Relaxed structures from a DFT study of these cases:
- (cyclopentadienyl)trimethoxohafnium adsorbed on β-Si3N4(0001) with 6.0 OH and 6.0 NH per nm²
- the reaction O-H* + HfCp(OMe)3 → O-Hf(C5H5)(OMe)2* + MeOH (HfCp(OMe)3 = (cyclopentadienyl)trimethoxohafnium) on β-Si3N4(0001) with 6.0 OH and 6.0 NH per nm²
- the reaction O-H* + HfCp(OMe)3 → O-Hf(OMe)3* + CpH (HfCp(OMe)3 = (cyclopentadienyl)trimethoxohafnium) on β-Si3N4(0001) with 6.0 OH and 6.0 NH per nm²

They can include metastable forms and reference structures, such as a clean host or a free molecule. Learned potentials proposed many of the starting structures, and made any amorphous part.

A slab (C3H44HfN60O12Si45), relaxed in r2SCAN+rVV10 with the first 60 atoms held:
165
Lattice="13.1581 0 0 -6.5791 11.3953 0 0 0 30" pbc="T T F"
H 10.907 0.976 6
H 6.859 1.361 6
H 1.971 1.461 6
H 4.328 4.775 6
H 0.28 5.159 6
H 8.55 5.26 6
H -2.251 8.573 6
H 6.859 8.958 6
H 1.971 9.058 6
H 4.546 1.866 6.36
H -0.657 2.727 6.36
H 9.268 3.005 6.359
H -2.033 5.664 6.36
H 5.922 6.525 6.36
H 2.69 6.803 6.359
H 4.546 9.463 6.36
H -0.657 10.323 6.36
H -3.89 10.602 6.359
N 8.772 0 7.197
Si 10.487 0.212 7.197
Si 7.731 1.378 7.197
Si 1.52 2.207 7.197
N -0.203 2.392 7.197
N 4.609 2.426 7.197
N 8.752 2.779 7.197
N 2.193 3.798 7.197
Si 3.908 4.011 7.197
Si 1.152 5.177 7.197
Si 8.099 6.006 7.197
N -1.97 6.225 7.197
N 6.376 6.19 7.197
N 2.173 6.577 7.197
N -4.386 7.597 7.197
Si -2.672 7.809 7.197
Si 7.731 8.975 7.197
Si 1.52 9.804 7.197
N -0.203 9.989 7.197
N 4.609 10.023 7.197
N -4.406 10.375 7.197
N 4.386 0 8.649
N 10.985 1.02 8.649
N 1.97 1.372 8.649
N 6.782 1.406 8.649
Si 5.059 1.591 8.649
Si -1.152 2.42 8.649
Si 9.251 3.586 8.649
N -2.193 3.798 8.649
N 4.406 4.818 8.649
N 0.203 5.205 8.649
N 8.549 5.171 8.649
Si -1.52 5.39 8.649
Si 5.427 6.218 8.649
Si 2.672 7.384 8.649
N 4.386 7.597 8.649
N -2.173 8.617 8.649
N 1.97 8.969 8.649
N 6.782 9.003 8.649
Si 5.059 9.188 8.649
Si -1.152 10.017 8.649
Si -3.908 11.183 8.649
N 8.768 -0.001 10.118
Si 10.487 0.203 10.097
Si 7.739 1.39 10.098
Si 1.508 2.212 10.097
N -0.22 2.394 10.102
N 4.61 2.41 10.097
N 8.765 2.791 10.099
N 2.193 3.802 10.119
Si 3.913 3.999 10.097
Si 1.162 5.193 10.098
Si 8.086 6.005 10.098
N -1.965 6.205 10.1
N 6.36 6.192 10.099
N 2.188 6.592 10.103
N -4.38 7.592 10.117
Si -2.662 7.794 10.098
Si 7.739 8.977 10.099
Si 1.503 9.805 10.101
N -0.222 9.997 10.1
N 4.617 10.011 10.1
N -4.402 10.386 10.098
N 10.961 1.02 11.542
N 1.962 1.384 11.546
N 6.793 1.435 11.547
N 4.421 4.795 11.549
N 0.221 5.23 11.549
N 8.522 5.168 11.549
N -2.154 8.588 11.548
N 6.797 8.972 11.546
Si 5.072 1.583 11.556
Si -1.164 2.399 11.567
Si 9.249 3.6 11.561
Si -1.499 5.386 11.564
Si 5.416 6.211 11.561
Si 2.668 7.41 11.567
N 1.94 8.974 11.553
Si 5.081 9.192 11.566
Si -1.165 10.004 11.564
Si -3.924 11.194 11.565
N -2.188 3.799 11.67
N 4.388 7.599 11.661
N -2.199 11.394 11.663
N 4.587 10.087 12.926
N -4.428 10.308 12.934
Si 10.461 0.225 13.009
Si 7.723 1.363 13.013
Si 1.546 2.212 13.007
N -0.157 2.398 12.968
N 4.563 2.443 12.965
N 8.754 2.739 12.973
Si 3.89 4.023 13.009
Si 1.153 5.162 13.012
Si 8.119 6.009 13.015
N -2.004 6.243 12.973
N 6.412 6.214 12.974
N 2.177 6.537 12.972
Si -2.686 7.824 13.014
Si 7.724 8.942 13.008
Si 1.545 9.815 13.027
N -0.166 10.021 12.968
N 8.76 0.009 13.142
N 2.194 3.806 13.135
N -4.377 7.582 13.138
H 4.087 1.816 13.612
H 9.534 2.625 13.621
H -2.487 5.621 13.621
H 2.943 6.46 13.64
H 6.103 6.921 13.641
H -0.471 10.738 13.625
H -0.486 3.075 13.654
H -3.802 10.423 13.722
H 4.632 9.56 13.789
H 5.998 1.976 14.191
H 8.462 4.215 14.205
H 5.274 5.194 14.222
H -0.566 5.75 14.216
H -1.302 9.003 14.22
O 10.866 1.085 14.34
O 6.733 1.349 14.315
O 2.081 1.389 14.303
O 4.363 4.869 14.327
O 0.172 5.124 14.322
O 8.631 5.167 14.321
H 1.84 8.038 14.256
O -2.211 8.671 14.33
O 6.719 8.901 14.299
O 2.013 8.988 14.349
H 11.803 1.308 14.42
H 7.032 9.442 15.054
Hf 1.537 0.924 16.123
H -3.91 8.723 16.234
O -5.163 10.367 16.249
H -1.222 3.505 16.33
O -0.17 1.74 16.382
H 10.996 2.054 16.754
C -1.203 2.559 16.878
C -4.546 9.277 16.927
O 2.878 1.562 17.301
H 4.145 3.183 17.252
H 7.841 8.61 17.319
H -3.934 9.637 17.758
C 3.909 2.321 17.881
H -1.04 2.773 17.937
H 4.806 1.706 17.989
H 3.603 2.675 18.868

A slab (C8H50HfN60O12Si45), relaxed in r2SCAN+rVV10 with the first 60 atoms held:
176
Lattice="13.1581 0 0 -6.5791 11.3953 0 0 0 30" pbc="T T F"
H 10.907 0.976 6
H 6.859 1.361 6
H 1.971 1.461 6
H 4.328 4.775 6
H 0.28 5.159 6
H 8.55 5.26 6
H -2.251 8.573 6
H 6.859 8.958 6
H 1.971 9.058 6
H 4.546 1.866 6.36
H -0.657 2.727 6.36
H 9.269 3.005 6.359
H -2.033 5.664 6.36
H 5.922 6.525 6.36
H 2.689 6.803 6.359
H 4.546 9.463 6.36
H -0.657 10.323 6.36
H -3.89 10.602 6.359
N 8.772 0 7.197
Si 10.487 0.212 7.197
Si 7.731 1.379 7.197
Si 1.52 2.207 7.197
N -0.203 2.392 7.197
N 4.609 2.426 7.197
N 8.752 2.779 7.197
N 2.193 3.798 7.197
Si 3.908 4.011 7.197
Si 1.152 5.177 7.197
Si 8.099 6.006 7.197
N -1.97 6.225 7.197
N 6.376 6.191 7.197
N 2.173 6.577 7.197
N -4.386 7.597 7.197
Si -2.672 7.809 7.197
Si 7.731 8.975 7.197
Si 1.52 9.804 7.197
N -0.203 9.989 7.197
N 4.609 10.023 7.197
N -4.406 10.375 7.197
N 4.386 0 8.649
N 10.985 1.02 8.649
N 1.97 1.372 8.649
N 6.783 1.406 8.649
Si 5.059 1.591 8.649
Si -1.152 2.42 8.649
Si 9.251 3.586 8.649
N -2.193 3.799 8.649
N 4.406 4.818 8.649
N 0.203 5.205 8.649
N 8.549 5.171 8.649
Si -1.52 5.389 8.649
Si 5.427 6.218 8.649
Si 2.672 7.384 8.649
N 4.386 7.597 8.649
N -2.173 8.617 8.649
N 1.97 8.969 8.649
N 6.782 9.003 8.649
Si 5.059 9.188 8.649
Si -1.152 10.017 8.649
Si -3.908 11.183 8.649
N 8.771 -0.001 10.115
Si 10.489 0.198 10.096
Si 7.742 1.392 10.099
Si 1.507 2.21 10.091
N -0.217 2.392 10.091
N 4.621 2.409 10.105
N 8.764 2.795 10.103
N 2.197 3.795 10.121
Si 3.918 3.997 10.1
Si 1.161 5.184 10.102
Si 8.084 6.007 10.101
N -1.961 6.213 10.104
N 6.358 6.198 10.099
N 2.183 6.588 10.1
N 8.769 7.597 10.118
Si -2.668 7.8 10.098
Si 7.74 8.987 10.097
Si 1.505 9.805 10.097
N -0.22 9.991 10.098
N 4.612 10.005 10.099
N -4.391 10.387 10.098
N 10.989 0.997 11.546
N 1.956 1.371 11.54
Si -1.174 2.411 11.543
N 4.411 4.8 11.548
N -2.199 8.624 11.54
N 1.947 8.972 11.548
N 6.8 9.041 11.55
N 6.808 1.422 11.554
Si 5.089 1.596 11.576
Si 9.246 3.614 11.568
N -2.193 3.803 11.65
N 0.228 5.199 11.555
N 8.524 5.182 11.556
Si -1.493 5.393 11.571
Si 5.415 6.207 11.563
Si 2.659 7.396 11.567
Si 5.075 9.184 11.561
Si -1.162 10.003 11.56
Si -3.894 11.2 11.55
N 4.398 0.007 11.663
N 4.382 7.598 11.666
N -0.164 2.406 12.92
N -1.967 6.292 12.936
Si 10.48 0.226 13.016
Si 7.742 1.357 13.017
Si 1.525 2.225 12.978
N 4.594 2.465 12.968
N 8.757 2.739 12.974
Si 3.903 4.024 13.023
Si 1.139 5.148 13.033
Si 8.133 6.026 13.029
N 6.422 6.24 12.961
N 2.163 6.525 12.972
Si -2.679 7.822 13.013
Si 7.733 8.968 13.014
Si 1.54 9.814 13.013
N -0.163 10.012 12.965
N 4.575 10.04 12.975
N -4.388 10.358 12.988
N -4.382 7.618 13.145
N 2.205 11.393 13.139
N 2.204 3.783 13.166
H 9.518 2.676 13.65
H 2.934 6.437 13.635
H 6.117 6.958 13.618
H 4.082 9.422 13.621
H -3.573 10.187 13.582
H -0.476 10.716 13.634
H -0.513 2.987 13.676
H 4.28 1.906 13.764
H -1.799 5.814 13.815
H 1.891 0.32 14.019
H 5.264 5.276 14.179
H 5.989 9.561 14.176
O 10.932 1.074 14.34
O 1.94 1.284 14.282
O 6.789 1.277 14.341
H 8.412 4.253 14.271
O 4.356 4.945 14.295
O 0.166 5.116 14.337
H 1.85 8.038 14.253
O -2.246 8.706 14.321
H -1.315 8.977 14.278
O 2.065 8.983 14.317
O 6.746 8.963 14.313
H 11.864 1.335 14.353
H 6.104 1.955 14.394
O 8.591 5.201 14.354
H 0.365 4.356 14.948
O 3.869 2.263 15.826
O 0.336 2.892 15.773
H -4.422 10.135 15.841
H 5.563 3.419 16.031
H -1.402 3.953 16.153
Hf 2.018 1.925 16.488
H 6.304 11.06 16.507
C 4.983 2.673 16.589
C -0.762 3.2 16.627
H 3.113 4.889 16.714
C -4.65 10.773 16.681
H 5.635 1.821 16.808
H 11.788 2.308 16.809
C -5.934 11.247 17.042
H 1.403 5.16 17.106
H 4.678 3.131 17.537
C 2.343 4.735 17.482
H -0.419 3.595 17.589
H -2.657 11.06 17.631
C -3.721 11.241 17.639
O 2.187 3.372 17.801
C 0.781 0.611 18.227
H 2.632 5.293 18.378
C 2.148 0.609 18.594
H -0.01 1.127 18.75
H 2.575 1.139 19.431
